Relaxed crystal structures

ZnIn2GeN4 (Pmn21), relaxed in r2SCAN:
{"group": "Pmn2_1", "cell": {"a": 6.754, "b": 5.821, "c": 5.464}, "sites": [["In", "4b", 0.2517, 0.3233, 0], ["Zn", "2a", 0, 0.8429, -0.0006], ["Ge", "2a", 0, 0.1689, 0.5009], ["N", "4b", 0.2335, 0.3181, 0.3964], ["N", "2a", 0, 0.8717, 0.3734], ["N", "2a", 0, 0.1612, 0.8423]]}

CdZn4O5 (Cmc21), relaxed in r2SCAN:
{"group": "Cmc2_1", "cell": {"a": 16.69, "b": 5.726, "c": 5.277}, "sites": [["Cd", "4a", 0, 0.3206, 0], ["Zn", "8b", 0.2042, 0.3346, 0.0061], ["Zn", "8b", 0.3942, 0.3348, 0.0057], ["O", "4a", 0, 0.3009, 0.4231], ["O", "8b", 0.2004, 0.3393, 0.3825], ["O", "8b", 0.3885, 0.3423, 0.3798]]}
